Relaxed structures from a DFT study of interstitial H in amorphous Ga2O3

They can include metastable forms and reference structures, such as a clean host or a free molecule. Learned potentials proposed many of the starting structures, and made any amorphous part.

A periodic cell (72 Ga, 1 H and 108 O atoms, charge +1), relaxed in r2SCAN:
181
Lattice="12.8758 0 0 0 12.8758 0 0 0 12.8758" pbc="T T T"
O 12.753 6.196 0.021
O 0.075 3.095 0.056
Ga 1.112 7.632 0.115
O 2.975 3.536 0.207
O 2.547 8.924 0.23
Ga 11.114 9.486 0.156
O 1.731 0.74 0.29
O 7.976 6.22 0.34
O 1.249 11.123 0.265
Ga 11.347 2.237 0.719
O 2.608 6.497 0.825
Ga 3.885 7.848 0.786
Ga 1.569 2.444 0.875
O 12.735 8.865 0.948
Ga 3.131 12.655 0.922
O 11.966 0.456 1.016
Ga 4.698 2.984 0.971
O 8.323 12.082 0.979
O 10.757 4.346 1.189
Ga 6.803 7.389 1.172
Ga 6.975 10.804 1.197
O 4.495 1.101 1.327
O 6.297 4.042 1.306
O 7.599 9.057 1.389
O 9.543 2.079 1.456
Ga 12.218 5.41 1.537
O 10.426 9.392 1.89
Ga 1.196 10.415 1.955
Ga 2.682 5.168 2.119
Ga 8.884 0.51 2.158
O 4.778 8.709 2.156
O 5.593 11.489 2.203
O 2.863 11.322 2.332
O 3.88 3.754 2.55
O 0.843 4.835 2.482
O 11.764 2.364 2.644
O 11.423 6.73 2.579
Ga 5.574 0.418 2.708
O 6.289 6.481 2.73
Ga 11.945 8.481 2.663
O 7.226 1.204 2.798
O 1.6 2.323 2.754
Ga 6.981 4.744 2.845
Ga 8.867 9.242 2.822
Ga 12.007 0.255 2.875
Ga 10.014 3.231 3.003
O 8.808 4.741 3.066
O 1.024 8.863 3.056
Ga 4.278 10.384 3.094
O 0.025 11.406 3.121
O 10.203 12.778 3.323
O 3.39 6.34 3.433
O 8.034 10.68 3.545
Ga 0.152 3.362 3.554
O 8.857 7.542 3.62
Ga 10.084 6.015 3.692
Ga 4.921 7.452 3.686
Ga 3.201 2.486 3.809
O 4.47 1.062 4.047
O 11.195 4.418 4.056
O 6.428 3.675 4.273
O 9.274 2.175 4.44
O 3.738 8.929 4.416
O 11.413 9.141 4.372
Ga 7.431 2.061 4.538
Ga 1.982 8.448 4.548
O 12.281 0.896 4.652
O 6.188 8.403 4.705
Ga 12.608 10.505 4.763
O 4.627 11.251 4.799
Ga 10.388 0.697 5.097
Ga 7.688 7.428 5.09
O 6.934 0.31 5.218
O 2.275 1.405 5.169
O 3.114 3.837 5.239
Ga 3.205 5.655 5.192
Ga 7.811 11.455 5.162
O 0.405 3.822 5.335
O 10.74 6.487 5.417
Ga 3.62 12.827 5.384
O 1.802 6.883 5.466
O 4.997 6.095 5.586
O 1.102 9.594 5.696
Ga 5.184 9.695 5.729
O 7.759 5.687 5.848
Ga 10.549 8.276 5.787
Ga 11.828 4.944 5.874
Ga 0.585 0.202 5.973
Ga 6.213 4.54 5.973
O 9.338 12.116 5.959
O 8.742 8.559 6.115
O 12.059 11.676 6.057
O 2.119 11.96 6.082
Ga 1.717 2.85 6.221
O 6.8 10.491 6.427
O 6.868 2.701 6.569
Ga 6.307 0.842 6.855
O 10.397 1.374 6.898
O 4.548 0.424 7.051
O 0.579 1.574 7.2
O 4.549 8.694 7.165
O 11.279 9.149 7.209
Ga 1.886 10.394 7.239
O 12.818 5.968 7.26
Ga 1.383 7.079 7.297
O 11 4.213 7.439
Ga 5.016 6.893 7.523
Ga 9.326 0.04 7.648
O 3.023 6.201 7.608
Ga 7.538 9.17 7.574
Ga 8.285 6.053 7.671
O 6.914 7.364 7.682
O 5.246 4.884 7.765
Ga 11.672 10.904 7.783
O 2.377 3.212 7.916
O 7.657 0.664 8.082
O 0.567 11.381 8.139
Ga 11.015 2.524 8.178
O 9.891 6.661 8.243
O 1.425 8.673 8.217
O 3.483 10.769 8.236
Ga 7.798 2.661 8.341
Ga 3.398 4.608 8.38
O 7.729 4.551 8.553
Ga 11.535 5.666 8.616
Ga 3.909 12.519 8.615
O 10.495 12.034 8.716
Ga 10.528 8.469 8.808
O 8.909 9.297 8.817
Ga 1.251 2.032 8.932
Ga 4.599 9.335 9.011
O 6.427 9.902 9.111
O 9.407 2.359 9.236
O 2.315 0.412 9.316
O 12.318 2.311 9.423
O 6.218 2.601 9.395
Ga 5.989 4.439 9.485
O 11.887 7.416 9.471
O 4.839 7.453 9.469
O 11.659 9.984 9.627
Ga 0.401 8.954 9.81
Ga 1.024 12.009 9.778
O 5.223 12.618 9.93
O 4.051 4.444 10.063
O 12.281 5.015 10.246
Ga 7.849 9.716 10.303
O 1.513 10.389 10.469
O 1.561 2.987 10.555
Ga 10.793 11.658 10.624
H 3.249 0.974 10.661
Ga 5.758 1.518 10.841
O 4.23 9.77 10.812
O 12.619 12.729 10.817
Ga 5.889 7.212 10.942
Ga 12.606 3.332 11.013
O 6.456 5.45 10.956
O 9.029 10.849 11.04
O 3.869 1.558 11.136
Ga 9.166 1.95 11.068
O 7.575 8.058 11.093
O 0.672 7.822 11.223
Ga 5.166 11.305 11.236
Ga 3.235 3.31 11.258
Ga 11.914 6.656 11.252
O 7.426 0.949 11.379
O 10.092 5.821 11.365
O 9.897 0.307 11.471
O 10.813 2.832 11.77
O 8.383 3.512 11.926
O 10.499 8.187 11.935
Ga 2.615 10.297 11.903
Ga 8.97 7.158 11.954
Ga 8.297 12.284 11.975
O 5.48 3.049 12.079
O 6.684 11.008 12.184
O 11.427 11.081 12.326
Ga 6.844 4.341 12.431
Ga 9.912 4.372 12.427
O 3.778 11.684 12.401
Ga 12.857 12.351 12.63
O 5.404 7.388 12.751

A periodic cell (72 Ga, 1 H and 108 O atoms, charge +1), relaxed in HSE06:
181
Lattice="12.8758 0 0 0 12.8758 0 0 0 12.8758" pbc="T T T"
O 0.079 3.075 0.046
O 12.758 6.193 0.015
Ga 1.111 7.631 0.105
O 2.975 3.513 0.195
O 2.551 8.905 0.193
Ga 11.121 9.471 0.164
O 1.73 0.726 0.317
O 7.989 6.242 0.346
O 1.229 11.105 0.276
Ga 11.355 2.239 0.728
O 2.612 6.498 0.833
Ga 3.886 7.847 0.771
Ga 1.569 2.434 0.875
Ga 3.141 12.658 0.928
O 11.967 0.455 1.025
Ga 4.692 2.98 0.966
O 12.733 8.845 0.954
O 8.313 12.098 0.977
O 10.774 4.342 1.182
Ga 6.81 7.397 1.164
Ga 6.973 10.817 1.201
O 4.497 1.1 1.335
O 6.289 4.052 1.301
O 7.586 9.07 1.402
O 9.554 2.087 1.467
Ga 12.22 5.42 1.533
O 10.428 9.381 1.894
Ga 1.195 10.436 1.978
Ga 2.681 5.176 2.127
O 4.762 8.717 2.145
Ga 8.88 0.521 2.153
O 5.6 11.493 2.223
O 2.867 11.325 2.329
O 3.868 3.753 2.535
O 0.843 4.843 2.477
O 11.428 6.729 2.582
Ga 5.574 0.423 2.717
O 11.77 2.364 2.652
O 6.292 6.488 2.717
Ga 11.948 8.479 2.667
O 7.224 1.207 2.802
O 1.601 2.342 2.752
Ga 6.986 4.75 2.835
Ga 8.866 9.241 2.821
Ga 11.992 0.252 2.882
Ga 10.021 3.235 3.008
O 8.814 4.745 3.057
O 1.027 8.879 3.063
Ga 4.277 10.392 3.099
O 0.02 11.409 3.135
O 10.19 12.795 3.322
O 3.412 6.338 3.436
Ga 0.155 3.375 3.546
O 8.86 7.545 3.625
O 8.049 10.676 3.558
Ga 10.087 6.016 3.688
Ga 4.924 7.47 3.656
Ga 3.197 2.49 3.808
O 4.462 1.062 4.046
O 11.195 4.421 4.052
O 6.447 3.687 4.273
O 9.272 2.184 4.444
O 3.743 8.933 4.404
O 11.427 9.133 4.376
Ga 7.433 2.068 4.533
Ga 1.989 8.457 4.551
O 12.266 0.876 4.66
O 6.181 8.386 4.707
Ga 12.611 10.5 4.773
O 4.612 11.246 4.809
Ga 10.379 0.71 5.098
Ga 7.688 7.425 5.09
O 6.935 0.32 5.219
O 2.28 1.414 5.167
O 3.098 3.849 5.224
Ga 3.224 5.66 5.188
Ga 7.816 11.463 5.162
O 0.396 3.817 5.329
O 10.747 6.485 5.409
Ga 3.615 12.833 5.391
O 1.835 6.897 5.476
O 5.002 6.076 5.614
O 1.12 9.608 5.693
Ga 5.189 9.69 5.727
Ga 10.549 8.27 5.781
Ga 11.83 4.944 5.872
O 7.76 5.691 5.854
Ga 0.573 0.199 5.981
Ga 6.221 4.544 5.976
O 9.333 12.137 5.957
O 8.745 8.544 6.115
O 12.068 11.662 6.07
O 2.112 11.975 6.09
Ga 1.715 2.854 6.213
O 6.811 10.478 6.413
O 6.858 2.711 6.57
Ga 6.306 0.856 6.85
O 10.403 1.375 6.907
O 4.553 0.42 7.054
O 0.59 1.577 7.193
O 4.567 8.695 7.17
O 11.272 9.146 7.203
Ga 1.881 10.404 7.245
O 12.823 5.976 7.253
Ga 1.392 7.078 7.301
O 11.019 4.212 7.439
Ga 5.019 6.892 7.532
Ga 9.331 0.045 7.649
O 3.025 6.212 7.637
Ga 7.541 9.161 7.567
Ga 8.285 6.053 7.673
O 6.917 7.361 7.678
O 5.241 4.886 7.782
Ga 11.67 10.895 7.792
O 2.37 3.227 7.907
O 7.662 0.68 8.065
O 0.562 11.379 8.149
Ga 11.008 2.53 8.183
O 9.896 6.649 8.237
O 1.41 8.675 8.212
O 3.483 10.768 8.23
Ga 7.792 2.668 8.344
Ga 3.397 4.612 8.386
O 7.721 4.554 8.551
Ga 11.546 5.666 8.61
Ga 3.904 12.514 8.613
O 10.481 12.016 8.715
Ga 10.534 8.456 8.794
O 8.912 9.273 8.81
Ga 1.252 2.037 8.92
Ga 4.614 9.338 9.011
O 6.439 9.899 9.103
O 9.401 2.368 9.237
O 2.309 0.41 9.313
O 12.318 2.304 9.415
O 6.22 2.606 9.397
Ga 5.982 4.438 9.488
O 11.882 7.407 9.471
O 4.861 7.46 9.476
O 11.657 9.974 9.621
Ga 0.4 8.955 9.808
Ga 1.018 12.01 9.784
O 5.21 12.616 9.935
O 4.043 4.438 10.068
O 12.271 5.006 10.243
Ga 7.86 9.698 10.286
O 1.552 2.989 10.54
O 1.507 10.393 10.473
H 3.252 0.987 10.627
Ga 10.778 11.651 10.627
Ga 5.758 1.516 10.832
O 4.227 9.788 10.8
O 12.611 12.705 10.829
Ga 5.902 7.201 10.948
Ga 12.601 3.323 11.006
O 6.445 5.433 10.969
O 9.005 10.856 11.027
O 3.867 1.568 11.105
Ga 9.168 1.946 11.065
O 7.584 8.05 11.089
Ga 3.217 3.306 11.249
Ga 11.915 6.648 11.248
O 0.66 7.819 11.216
Ga 5.157 11.31 11.245
O 7.426 0.95 11.365
O 10.099 5.818 11.381
O 9.884 0.299 11.462
O 10.815 2.824 11.773
O 8.392 3.506 11.937
O 10.501 8.182 11.941
Ga 2.608 10.299 11.903
Ga 8.98 7.157 11.958
Ga 8.283 12.285 11.97
O 5.49 3.02 12.089
O 6.668 11.033 12.203
O 11.405 11.068 12.33
Ga 6.841 4.309 12.427
Ga 9.921 4.363 12.427
O 3.767 11.678 12.407
Ga 12.835 12.328 12.64
O 5.411 7.398 12.749

A periodic cell (72 Ga and 108 O atoms), relaxed in r2SCAN:
180
Lattice="12.8758 0 0 0 12.8758 0 0 0 12.8758" pbc="T T T"
O 0.048 3.076 0.049
O 1.71 0.772 0.145
Ga 1.106 7.625 0.12
Ga 11.011 9.498 0.133
O 2.967 3.477 0.171
O 2.544 8.892 0.244
O 7.903 6.227 0.318
O 1.189 11.047 0.347
Ga 11.321 2.222 0.716
Ga 3.86 7.82 0.837
O 12.556 8.66 0.811
Ga 1.534 2.436 0.875
Ga 4.751 3.129 0.933
O 2.587 6.478 0.869
O 12.016 0.47 1.033
O 8.301 12.074 0.954
O 4.657 1.241 1.132
Ga 6.956 10.781 1.138
O 10.761 4.34 1.217
Ga 6.727 7.402 1.204
O 6.349 4.095 1.301
O 9.518 2.069 1.443
O 7.585 9.044 1.396
Ga 12.217 5.425 1.529
O 10.412 9.437 1.915
Ga 1.301 10.587 2.114
Ga 8.839 0.502 2.153
Ga 2.648 5.176 2.177
O 4.817 8.639 2.187
O 5.585 11.444 2.16
O 3.862 3.761 2.528
O 0.814 4.832 2.506
Ga 5.495 0.379 2.567
O 11.407 6.729 2.569
Ga 11.932 8.498 2.618
O 1.568 2.32 2.737
O 11.73 2.353 2.651
O 2.834 11.225 2.745
O 7.17 1.152 2.783
O 6.295 6.471 2.776
Ga 8.853 9.247 2.838
Ga 11.97 0.259 2.889
Ga 6.991 4.747 2.871
Ga 9.993 3.226 3.001
O 0.961 8.876 2.983
O 8.814 4.747 3.075
Ga 4.314 10.326 3.133
O 12.829 11.423 3.169
O 10.163 12.782 3.316
O 3.363 6.325 3.476
Ga 0.119 3.358 3.554
O 8.86 7.543 3.632
O 8.024 10.669 3.58
Ga 10.09 6.018 3.698
Ga 3.183 2.462 3.773
Ga 4.917 7.4 3.769
O 4.432 1.014 3.938
O 11.187 4.403 4.065
O 6.414 3.657 4.271
O 9.224 2.166 4.421
O 11.4 9.106 4.387
Ga 7.378 2.014 4.509
Ga 1.96 8.46 4.478
O 3.745 8.861 4.463
O 12.237 0.89 4.67
O 6.206 8.398 4.734
Ga 12.57 10.482 4.786
O 4.715 11.218 4.839
Ga 10.343 0.697 5.098
O 2.278 1.38 5.138
Ga 7.701 7.424 5.106
O 6.924 0.299 5.247
O 3.102 3.826 5.215
Ga 7.786 11.444 5.188
O 0.403 3.808 5.332
Ga 3.157 5.657 5.254
Ga 3.622 12.767 5.318
O 10.724 6.466 5.434
O 1.728 6.899 5.418
O 4.989 6.093 5.571
O 1.099 9.58 5.678
Ga 10.55 8.258 5.82
Ga 5.212 9.677 5.767
Ga 11.823 4.923 5.866
O 7.746 5.678 5.86
Ga 0.573 0.181 5.959
Ga 6.209 4.519 5.976
O 9.331 12.101 5.968
O 12.058 11.653 6.09
O 2.116 11.949 6.074
Ga 1.72 2.818 6.196
O 8.746 8.517 6.17
O 6.826 10.47 6.483
O 6.841 2.691 6.575
Ga 6.288 0.829 6.881
O 10.351 1.38 6.895
O 4.528 0.407 7.03
O 0.557 1.566 7.169
O 12.793 5.966 7.249
Ga 1.348 7.091 7.248
O 4.536 8.677 7.173
Ga 1.905 10.387 7.219
O 11.272 9.109 7.259
O 10.999 4.182 7.427
O 2.98 6.13 7.481
Ga 5.016 6.882 7.518
Ga 7.536 9.15 7.64
Ga 9.33 0.013 7.662
Ga 8.27 6.045 7.685
O 6.898 7.346 7.719
O 5.236 4.881 7.751
Ga 11.69 10.865 7.815
O 2.381 3.171 7.889
O 7.665 0.661 8.088
Ga 11.017 2.496 8.177
O 1.444 8.648 8.22
O 0.583 11.31 8.164
Ga 7.796 2.649 8.333
Ga 3.385 4.579 8.342
O 9.872 6.637 8.291
O 3.479 10.77 8.252
O 7.719 4.532 8.546
Ga 11.499 5.651 8.58
Ga 3.897 12.546 8.638
O 10.558 12.062 8.716
Ga 1.264 1.979 8.909
Ga 10.537 8.465 8.905
O 8.901 9.247 8.881
Ga 4.563 9.318 9.013
O 2.273 0.382 9.241
O 9.406 2.373 9.244
O 6.405 9.868 9.158
O 12.315 2.222 9.418
O 6.201 2.593 9.374
O 4.738 7.418 9.438
Ga 5.971 4.433 9.486
O 11.894 7.363 9.507
O 11.685 9.946 9.655
Ga 0.443 8.945 9.829
Ga 1.041 11.985 9.787
O 5.267 12.595 9.893
O 4.025 4.39 10.023
O 12.252 4.9 10.178
Ga 7.866 9.726 10.377
O 1.565 2.954 10.525
O 1.522 10.384 10.541
Ga 10.784 11.745 10.645
O 4.217 9.699 10.837
O 8.941 11.102 10.804
O 12.625 12.692 10.833
Ga 5.77 1.575 10.865
O 6.45 5.519 10.884
Ga 5.792 7.248 10.924
Ga 12.615 3.236 11.003
Ga 9.165 2.029 11.087
O 7.451 8.079 11.105
Ga 5.2 11.225 11.134
O 3.931 1.464 11.229
Ga 3.253 3.215 11.221
Ga 12.129 6.479 11.187
O 0.769 7.726 11.178
O 7.431 1.048 11.434
O 9.919 0.405 11.545
O 10.252 6.025 11.594
O 10.811 2.889 11.766
O 9.993 8.641 11.81
O 8.42 3.652 11.882
O 5.509 3.219 12.026
Ga 8.894 7.243 11.98
Ga 2.597 10.332 12.015
Ga 8.292 12.363 11.964
O 6.712 10.973 12.128
O 11.364 11.117 12.347
Ga 9.961 4.447 12.439
Ga 6.884 4.495 12.418
O 3.864 11.657 12.394
Ga 12.858 12.304 12.655
Ga 3.46 0.495 12.755
O 5.347 7.329 12.765
O 12.87 6.064 12.86

A periodic cell (72 Ga and 108 O atoms), relaxed in HSE06:
180
Lattice="12.8758 0 0 0 12.8758 0 0 0 12.8758" pbc="T T T"
O 0.052 3.071 0.042
Ga 1.102 7.629 0.11
Ga 11.019 9.49 0.147
O 1.715 0.777 0.156
O 2.971 3.47 0.16
O 2.545 8.884 0.211
O 7.904 6.234 0.311
O 1.181 11.049 0.354
Ga 11.332 2.229 0.73
Ga 3.86 7.829 0.822
O 12.568 8.665 0.829
Ga 1.537 2.44 0.873
Ga 4.749 3.132 0.927
O 2.589 6.489 0.877
O 12.018 0.472 1.04
O 8.292 12.086 0.955
O 4.656 1.246 1.136
Ga 6.951 10.793 1.145
O 10.775 4.337 1.207
Ga 6.735 7.405 1.192
O 6.339 4.111 1.3
O 7.573 9.054 1.405
O 9.53 2.076 1.456
Ga 12.217 5.431 1.526
O 10.413 9.425 1.923
Ga 8.836 0.512 2.146
Ga 1.291 10.59 2.12
Ga 2.65 5.188 2.182
O 4.799 8.65 2.18
O 5.589 11.451 2.178
O 3.85 3.764 2.515
O 0.815 4.843 2.5
Ga 5.492 0.387 2.57
O 11.41 6.728 2.571
Ga 11.936 8.493 2.628
O 1.571 2.341 2.734
O 11.737 2.355 2.661
O 2.829 11.219 2.733
O 7.169 1.154 2.785
O 6.298 6.48 2.763
Ga 8.85 9.244 2.837
Ga 11.957 0.249 2.893
Ga 6.995 4.755 2.866
Ga 9.999 3.227 3.009
O 0.96 8.885 3.002
O 8.819 4.749 3.067
Ga 4.308 10.337 3.139
O 12.822 11.419 3.176
O 10.151 12.797 3.314
Ga 0.126 3.371 3.546
O 3.384 6.324 3.479
O 8.86 7.543 3.637
O 8.034 10.662 3.591
Ga 10.092 6.017 3.695
Ga 4.919 7.419 3.741
Ga 3.181 2.468 3.771
O 4.426 1.017 3.935
O 11.186 4.407 4.062
O 6.433 3.667 4.273
O 9.224 2.172 4.428
O 11.409 9.1 4.393
Ga 7.379 2.019 4.502
Ga 1.967 8.468 4.487
O 3.75 8.866 4.456
O 12.224 0.866 4.673
O 6.199 8.382 4.737
Ga 12.573 10.476 4.792
O 4.697 11.215 4.849
Ga 10.336 0.707 5.099
O 2.288 1.392 5.134
Ga 7.7 7.419 5.107
O 6.925 0.31 5.247
O 3.087 3.838 5.202
Ga 7.789 11.452 5.186
O 0.394 3.802 5.325
Ga 3.177 5.663 5.251
Ga 3.615 12.777 5.325
O 10.73 6.463 5.426
O 1.762 6.909 5.431
O 4.995 6.076 5.594
O 1.113 9.593 5.678
Ga 10.549 8.25 5.815
Ga 5.215 9.673 5.764
Ga 11.824 4.921 5.864
O 7.746 5.681 5.866
Ga 0.557 0.176 5.968
Ga 6.215 4.523 5.981
O 9.325 12.121 5.963
O 12.062 11.638 6.101
O 2.105 11.963 6.075
Ga 1.718 2.821 6.187
O 8.748 8.506 6.165
O 6.835 10.458 6.466
O 6.83 2.701 6.581
Ga 6.285 0.844 6.875
O 10.363 1.376 6.905
O 4.531 0.407 7.032
O 0.569 1.567 7.161
O 12.798 5.968 7.241
O 4.553 8.678 7.177
Ga 1.899 10.398 7.222
Ga 1.359 7.085 7.256
O 11.266 9.106 7.251
O 11.014 4.181 7.427
O 2.984 6.137 7.51
Ga 5.021 6.882 7.526
Ga 7.541 9.142 7.627
Ga 9.332 0.018 7.66
Ga 8.27 6.043 7.688
O 6.903 7.343 7.713
O 5.233 4.884 7.768
Ga 11.685 10.855 7.821
O 2.373 3.183 7.881
O 7.668 0.674 8.071
Ga 11.008 2.503 8.184
O 1.431 8.649 8.215
O 3.478 10.77 8.24
O 0.575 11.309 8.171
Ga 7.788 2.655 8.337
Ga 3.387 4.578 8.348
O 9.877 6.625 8.281
O 7.712 4.534 8.546
Ga 11.509 5.649 8.574
Ga 3.891 12.544 8.635
O 10.531 12.032 8.718
Ga 1.265 1.981 8.897
Ga 10.544 8.45 8.887
O 8.907 9.229 8.868
Ga 4.577 9.325 9.01
O 6.42 9.866 9.143
O 2.265 0.38 9.239
O 9.399 2.379 9.245
O 12.317 2.221 9.408
O 6.202 2.596 9.381
O 4.761 7.429 9.445
Ga 5.965 4.431 9.491
O 11.888 7.349 9.503
O 11.686 9.931 9.646
Ga 0.446 8.948 9.825
Ga 1.032 11.987 9.789
O 5.251 12.596 9.894
O 4.021 4.374 10.027
O 12.248 4.894 10.179
Ga 7.872 9.708 10.349
O 1.559 2.948 10.514
O 1.517 10.389 10.543
Ga 10.769 11.731 10.65
O 4.217 9.723 10.82
O 8.936 11.065 10.836
O 12.614 12.674 10.839
Ga 5.771 1.584 10.871
O 6.442 5.507 10.896
Ga 5.809 7.241 10.928
Ga 12.613 3.229 10.996
Ga 9.163 2.017 11.085
O 7.468 8.072 11.101
Ga 5.189 11.24 11.143
O 3.938 1.466 11.239
Ga 3.239 3.204 11.216
Ga 12.12 6.475 11.182
O 0.748 7.73 11.175
O 7.429 1.04 11.423
O 9.898 0.385 11.524
O 10.248 6.001 11.584
O 10.814 2.867 11.77
O 10.032 8.6 11.834
O 8.428 3.637 11.895
O 5.527 3.206 12.035
Ga 8.907 7.229 11.976
Ga 2.587 10.343 12.014
Ga 8.274 12.351 11.961
O 6.691 11.003 12.147
Ga 9.973 4.428 12.432
Ga 6.893 4.481 12.421
O 11.356 11.107 12.351
O 3.848 11.664 12.393
Ga 12.839 12.293 12.66
Ga 3.459 0.502 12.762
O 5.353 7.351 12.76
O 12.861 6.078 12.858

A periodic cell (72 Ga, 1 H and 108 O atoms, charge +1), relaxed in r2SCAN:
181
Lattice="12.8758 0 0 0 12.8758 0 0 0 12.8758" pbc="T T T"
O 12.712 6.234 0.043
O 1.705 0.851 0.099
O 0.044 3.182 0.074
Ga 1.099 7.633 0.126
O 2.979 3.517 0.177
Ga 11.074 9.525 0.185
O 7.913 6.228 0.348
O 2.534 8.932 0.262
O 1.272 11.157 0.308
Ga 11.327 2.253 0.729
O 2.57 6.495 0.845
Ga 3.858 7.833 0.818
Ga 1.525 2.496 0.875
Ga 4.751 3.143 0.947
O 12.044 0.502 1.022
O 12.714 8.897 0.974
O 8.282 12.07 0.977
O 4.64 1.249 1.119
O 10.719 4.343 1.184
Ga 6.733 7.396 1.223
Ga 6.938 10.784 1.154
O 6.346 4.1 1.313
O 7.578 9.05 1.398
O 9.52 2.058 1.454
Ga 12.187 5.392 1.531
H 3.034 11.445 1.672
O 10.398 9.385 1.918
Ga 1.048 10.274 1.909
O 5.519 11.441 2.146
Ga 8.85 0.497 2.165
Ga 2.634 5.186 2.16
O 4.826 8.61 2.193
O 3.853 3.776 2.537
O 0.803 4.836 2.496
O 2.789 10.95 2.469
Ga 5.501 0.398 2.554
O 11.374 6.702 2.578
O 1.562 2.328 2.736
O 11.725 2.376 2.652
Ga 11.887 8.442 2.708
O 7.171 1.145 2.792
O 6.299 6.465 2.798
Ga 8.833 9.248 2.847
Ga 11.999 0.213 2.863
Ga 6.991 4.738 2.885
Ga 9.988 3.212 3.018
O 8.809 4.729 3.099
O 0.94 8.753 3.092
O 12.857 11.345 3.108
Ga 4.368 10.247 3.165
O 10.191 12.755 3.302
O 3.335 6.334 3.468
Ga 0.11 3.364 3.57
O 8.852 7.547 3.647
O 7.986 10.675 3.572
Ga 10.071 5.999 3.728
Ga 3.17 2.47 3.772
Ga 4.917 7.364 3.793
O 4.385 0.984 3.903
O 11.177 4.398 4.095
O 6.406 3.649 4.282
O 9.227 2.13 4.421
O 11.366 9.136 4.405
Ga 7.38 2.011 4.524
O 3.731 8.86 4.459
O 12.274 0.873 4.628
Ga 1.96 8.409 4.554
O 6.185 8.417 4.735
Ga 12.594 10.479 4.775
O 4.645 11.207 4.814
Ga 10.374 0.676 5.083
Ga 7.682 7.437 5.109
O 6.885 0.3 5.248
O 2.28 1.395 5.153
O 3.115 3.816 5.228
Ga 3.162 5.635 5.23
Ga 7.774 11.459 5.186
O 0.41 3.827 5.343
O 10.739 6.482 5.441
Ga 3.62 12.808 5.36
O 1.759 6.86 5.494
O 4.974 6.104 5.561
O 1.096 9.577 5.703
Ga 10.53 8.266 5.828
Ga 5.191 9.685 5.788
Ga 11.828 4.939 5.901
O 7.74 5.693 5.858
Ga 0.575 0.193 5.966
Ga 6.211 4.525 5.984
O 9.317 12.119 5.955
O 12.048 11.67 6.055
O 2.11 11.946 6.053
Ga 1.717 2.83 6.212
O 8.727 8.543 6.164
O 6.797 10.49 6.481
O 6.854 2.696 6.581
Ga 6.287 0.843 6.894
O 10.4 1.373 6.883
O 4.524 0.42 7.042
O 0.557 1.577 7.18
O 4.522 8.689 7.195
O 11.261 9.149 7.241
Ga 1.891 10.395 7.234
O 12.809 5.962 7.296
Ga 1.371 7.077 7.325
O 10.991 4.211 7.457
Ga 9.328 0.046 7.646
O 3.02 6.179 7.591
Ga 5.001 6.894 7.555
Ga 7.524 9.164 7.626
O 5.253 4.894 7.748
Ga 8.277 6.06 7.682
O 6.893 7.36 7.718
Ga 11.66 10.905 7.788
O 2.39 3.189 7.9
O 7.662 0.667 8.092
O 0.556 11.345 8.139
Ga 11.03 2.512 8.172
O 1.435 8.668 8.245
Ga 7.81 2.663 8.334
O 9.881 6.672 8.256
O 3.471 10.791 8.253
Ga 3.404 4.585 8.362
O 7.738 4.546 8.545
Ga 11.514 5.671 8.638
O 10.491 12.038 8.719
Ga 3.884 12.566 8.653
Ga 10.512 8.486 8.847
Ga 1.264 2.023 8.932
O 8.885 9.296 8.87
Ga 4.548 9.341 9.034
O 2.262 0.411 9.244
O 9.418 2.353 9.232
O 6.391 9.893 9.166
O 12.333 2.318 9.422
O 6.224 2.61 9.382
Ga 6.001 4.451 9.489
O 11.872 7.428 9.493
O 4.792 7.46 9.486
O 11.652 9.995 9.659
Ga 0.404 8.981 9.83
Ga 1.021 12.017 9.76
O 5.254 12.607 9.902
O 4.067 4.425 10.035
O 12.251 5.028 10.273
Ga 7.829 9.749 10.358
O 1.575 3.016 10.539
O 1.512 10.418 10.506
Ga 10.812 11.671 10.642
O 12.604 12.714 10.807
Ga 5.795 1.593 10.869
O 6.502 5.519 10.901
Ga 5.866 7.248 10.948
O 4.189 9.756 10.85
Ga 12.624 3.345 11.012
Ga 9.172 1.967 11.068
O 9.051 10.866 11.059
O 3.936 1.511 11.173
Ga 3.269 3.269 11.224
O 0.656 7.842 11.242
O 7.545 8.1 11.151
Ga 5.184 11.272 11.167
Ga 11.89 6.682 11.266
O 7.435 0.974 11.404
O 10.067 5.864 11.381
O 9.903 0.325 11.483
O 10.821 2.83 11.764
O 8.39 3.546 11.907
O 5.516 3.214 12.039
Ga 8.938 7.188 11.992
O 10.468 8.216 11.975
Ga 2.599 10.345 11.964
Ga 8.311 12.301 11.979
O 6.696 10.975 12.135
Ga 9.931 4.38 12.396
Ga 6.901 4.47 12.43
O 11.432 11.115 12.371
O 3.851 11.697 12.446
Ga 0.022 12.375 12.623
Ga 3.451 0.57 12.68
O 5.363 7.358 12.765
